Relaxed structures: P63mc MoN(10-10) on Pm-3m KZnF3(100)

1 cell of MoN(10-10) on 2 of KZnF3(100), with [1-210] along [011]; the film is strained by +1.2% and −0.5% in the plane and +0.1% along its normal. The learned potential PET-MAD placed the film on the substrate, for up to three pairs of terminations. DFT then relaxed up to 6 Å on each side of the interface, with the rest of the substrate held and the rest of the film rigid, and the same atoms of each slab alone.

The interface (30 F, 10 K, 24 Mo, 24 N and 10 Zn atoms), relaxed in r2SCAN+rVV10:
98
Lattice="4.0344 4.0344 0 -4.0344 4.0344 0 0 0 48" pbc="T T F"
F 2.012 2.016 7.156
F 2.012 6.05 7.156
K -0.003 4.032 7.324
K 4.032 4.032 7.324
Zn 2.014 2.017 9.149
Zn 2.014 6.051 9.149
F -0.003 2.014 9.192
F -2.021 4.034 9.192
F 2.014 4.034 9.192
F -0.003 6.049 9.192
F 2.016 2.016 11.178
K -0.002 4.03 11.214
F 2.016 6.05 11.178
K -0.002 8.065 11.214
Zn -2.017 2.017 13.194
F 0 2.017 13.194
Zn 2.017 2.017 13.194
F -2.017 4.034 13.194
F 2.017 4.034 13.194
F 0 6.052 13.194
K 0 0 15.211
F -2.017 2.017 15.211
F 2.017 2.017 15.211
K 0 4.034 15.211
Zn -2.017 2.017 17.229
F 0 2.017 17.229
Zn 2.017 2.017 17.229
F -2.017 4.034 17.229
F 2.017 4.034 17.229
F 0 6.052 17.229
K 0 0 19.246
F -2.017 2.017 19.246
F 2.017 2.017 19.246
K 0 4.034 19.246
F -0.007 2.013 21.153
F 2.023 4.042 21.154
Zn -2.004 2.005 21.279
Zn 2.013 2.022 21.292
F -2.011 4.021 21.292
F 0.014 6.045 21.291
K 0.045 3.989 23.049
K -0.028 0.029 23.057
F 1.798 2.238 23.279
F -1.755 1.762 23.371
F -2.015 4.039 24.493
F 0.003 6.046 24.489
Zn -2.275 2.278 25.246
Zn -1.694 5.733 25.366
F 0.362 1.729 26.162
F 2.339 3.67 26.15
N -2.614 2.628 27.102
N -0.779 4.83 27.058
Mo -0.63 2.851 27.894
Mo 1.189 4.671 27.896
Mo -2.732 4.649 27.978
Mo -0.602 6.779 27.963
N -0.759 0.767 28.526
N 1.378 2.67 28.549
N -1.692 3.718 29.474
N 0.367 5.707 29.463
Mo -1.666 5.79 30.183
Mo 0.273 7.728 30.197
Mo -1.643 1.747 30.296
Mo 0.282 3.687 30.331
N 0.406 1.625 31.121
N 2.381 3.676 31.126
N -0.702 4.732 31.934
N 1.26 6.806 31.911
Mo 1.372 4.754 32.631
Mo -0.727 2.659 32.651
Mo -2.661 4.756 32.905
Mo -0.726 6.697 32.884
N 1.256 2.781 33.61
N 3.307 4.739 33.61
N -1.636 3.623 34.43
N 0.389 5.65 34.404
Mo -1.657 5.71 35.124
Mo 0.306 7.698 35.123
Mo 0.36 3.693 35.381
Mo 2.322 5.679 35.384
N 0.36 1.633 36.096
N 2.39 3.638 36.123
N -0.745 4.762 36.917
N 1.302 6.74 36.916
Mo -0.673 2.726 37.682
Mo 1.288 4.686 37.694
Mo -2.712 4.651 37.818
Mo -0.638 6.722 37.826
N 1.334 2.672 38.519
N 3.315 4.732 38.527
N -1.715 3.704 39.62
N 0.322 5.708 39.645
Mo -1.59 1.611 40.093
Mo 0.378 3.588 40.07
Mo -1.742 5.766 40.067
Mo 0.263 7.771 40.062
N 0.309 1.682 40.831
N 2.299 3.729 40.821

The strained slab of P63mc MoN(10-10) alone (24 Mo and 24 N atoms), relaxed in r2SCAN+rVV10:
48
Lattice="4.0344 4.0344 0 -4.0344 4.0344 0 0 0 26.88" pbc="T T F"
N -2.65 2.675 6.627
N -0.717 4.776 6.609
Mo -0.684 2.86 7.364
Mo -2.685 4.634 7.412
Mo 1.201 4.745 7.371
Mo -0.576 6.742 7.416
N -0.719 0.744 7.811
N 1.383 2.675 7.84
N -1.679 3.72 8.95
N 0.333 5.738 8.956
Mo -3.722 3.751 9.644
Mo -1.712 5.759 9.628
Mo -1.68 1.71 9.717
Mo 0.322 3.725 9.761
N 2.399 3.672 10.547
N 0.385 1.66 10.562
N -2.759 2.789 11.346
N -0.693 4.747 11.363
Mo -0.714 2.676 12.081
Mo 1.385 4.771 12.061
Mo -2.648 4.772 12.335
Mo -0.713 6.713 12.313
N -0.714 0.721 13.04
N 1.269 2.797 13.04
N 0.401 5.667 13.834
N -1.623 3.639 13.86
Mo -1.644 5.727 14.554
Mo 0.319 7.714 14.553
Mo 0.373 3.71 14.811
Mo 2.335 5.696 14.814
N 0.373 1.65 15.526
N 2.403 3.655 15.553
N -2.72 2.722 16.346
N -0.732 4.779 16.346
Mo -0.66 2.743 17.112
Mo 1.3 4.703 17.124
Mo -2.699 4.668 17.248
Mo -0.625 6.739 17.256
N 1.347 2.689 17.948
N -0.707 0.714 17.957
N -1.702 3.721 19.05
N 0.335 5.725 19.075
Mo -1.578 1.628 19.522
Mo 0.39 3.605 19.5
Mo -1.73 5.782 19.497
Mo 0.276 7.787 19.492
N 0.322 1.699 20.261
N 2.312 3.746 20.251

The strained slab of P63mc MoN(10-10) alone (24 Mo and 24 N atoms), relaxed in r2SCAN+rVV10:
48
Lattice="4.0344 4.0344 0 -4.0344 4.0344 0 0 0 26.88" pbc="T T F"
N -1.375 5.391 6.622
N 0.72 7.328 6.61
Mo 0.703 1.181 7.369
Mo 2.833 3.31 7.369
Mo -1.349 3.425 7.41
Mo 0.588 5.362 7.41
N 0.721 3.292 7.793
N 2.665 5.384 7.834
N -2.345 4.338 8.955
N -0.325 6.362 8.952
Mo -0.3 4.319 9.636
Mo 1.713 6.332 9.627
Mo 1.691 2.32 9.714
Mo 3.717 4.337 9.757
N -0.374 2.381 10.553
N 1.641 4.379 10.552
N -1.283 5.296 11.33
N 0.717 7.33 11.37
Mo 0.708 1.329 12.069
Mo 2.671 3.316 12.068
Mo -1.31 3.346 12.325
Mo 0.653 5.332 12.328
N 0.735 3.285 13.05
N 2.745 5.295 13.023
N -2.43 4.451 13.841
N -0.379 6.409 13.844
Mo -2.314 2.39 14.546
Mo -0.379 4.33 14.566
Mo 1.721 2.391 14.82
Mo 3.656 4.332 14.798
N -0.353 2.358 15.532
N 1.614 4.433 15.541
N -1.299 5.324 16.348
N 0.725 7.338 16.337
Mo 0.688 1.299 17.123
Mo 2.719 3.344 17.116
Mo -1.353 3.368 17.245
Mo 0.656 5.387 17.253
N 0.695 3.328 17.95
N 2.708 5.353 17.953
N -2.326 4.337 19.047
N -0.335 6.381 19.069
Mo -0.378 0.435 19.511
Mo 1.58 2.396 19.511
Mo -0.262 4.32 19.487
Mo 1.727 6.31 19.489
N 1.728 4.316 20.246
N -0.324 2.334 20.26

The interface (30 F, 10 K, 24 Mo, 24 N and 10 Zn atoms), relaxed in r2SCAN+rVV10:
98
Lattice="4.0344 4.0344 0 -4.0344 4.0344 0 0 0 48" pbc="T T F"
F -0.006 2.02 6.802
F -2.027 4.033 6.8
F 2.008 4.033 6.8
F -0.006 6.055 6.802
Zn 2.01 2.018 6.868
Zn 2.01 6.052 6.868
K -0.005 4.034 8.787
K 4.029 4.034 8.787
F 2.013 2.017 8.855
F 2.013 6.051 8.855
F -0.004 2.017 10.865
Zn 2.013 2.019 10.869
F -2.022 4.036 10.866
F 2.012 4.036 10.866
F -0.004 6.051 10.865
Zn 2.013 6.053 10.869
K 0 0 12.88
F -2.017 2.017 12.88
F 2.017 2.017 12.88
K 0 4.034 12.88
Zn -2.017 2.017 14.897
F 0 2.017 14.897
Zn 2.017 2.017 14.897
F -2.017 4.034 14.897
F 2.017 4.034 14.897
F 0 6.052 14.897
K 0 0 16.914
F -2.017 2.017 16.914
F 2.017 2.017 16.914
K 0 4.034 16.914
Zn -2.017 2.017 18.931
F 0 2.017 18.931
Zn 2.017 2.017 18.931
F -2.017 4.034 18.931
F 2.017 4.034 18.931
F 0 6.052 18.931
K 0.001 0.003 20.95
F 1.98 6.071 20.902
K 0.004 4.037 20.958
F -1.983 6.044 21.011
Zn -2 2.024 22.855
F -0.048 1.986 22.925
Zn 2.011 2.03 23.04
F -1.957 3.979 23.045
F 2.011 4.1 22.984
F 0.07 6.079 23.077
F 1.873 2.06 24.927
K -3.942 3.991 25.036
K 0.084 4.182 25.12
F 2.308 4.784 26.59
N -2.666 3.733 27.502
N -0.585 5.681 27.551
Mo 1.403 5.831 28.3
Mo 1.506 1.692 28.355
Mo 3.385 3.615 28.364
Mo -0.789 3.655 28.353
N -0.578 1.644 28.892
N 1.33 3.739 28.898
N -1.609 4.688 29.916
N 0.371 6.742 29.895
Mo 0.39 0.731 30.589
Mo 2.356 2.674 30.59
Mo -1.684 2.674 30.733
Mo 0.432 4.742 30.689
N 0.418 2.653 31.524
N 2.474 4.642 31.524
N -2.661 3.706 32.338
N -0.703 5.785 32.319
Mo -0.589 3.73 33.032
Mo 1.347 5.67 33.053
Mo 1.347 1.639 33.285
Mo 3.447 3.732 33.306
N -0.705 1.757 34.011
N 1.346 3.715 34.011
N -1.572 4.626 34.805
N 0.438 6.633 34.831
Mo 0.416 0.652 35.526
Mo 2.379 2.64 35.525
Mo -1.601 2.67 35.782
Mo 0.361 4.656 35.785
N 0.429 2.614 36.524
N 2.433 4.644 36.497
N -2.706 3.738 37.318
N -0.659 5.716 37.317
Mo -0.673 3.663 38.095
Mo 1.401 5.737 38.084
Mo 1.435 1.664 38.227
Mo 3.396 3.628 38.219
N -0.627 1.649 38.92
N 1.354 3.708 38.928
N -1.639 4.684 40.047
N 0.358 6.715 40.021
Mo 0.331 0.708 40.468
Mo -1.583 2.564 40.471
Mo 2.336 2.713 40.463
Mo 0.483 4.622 40.494
N 0.338 2.705 41.222
N 2.382 4.693 41.232
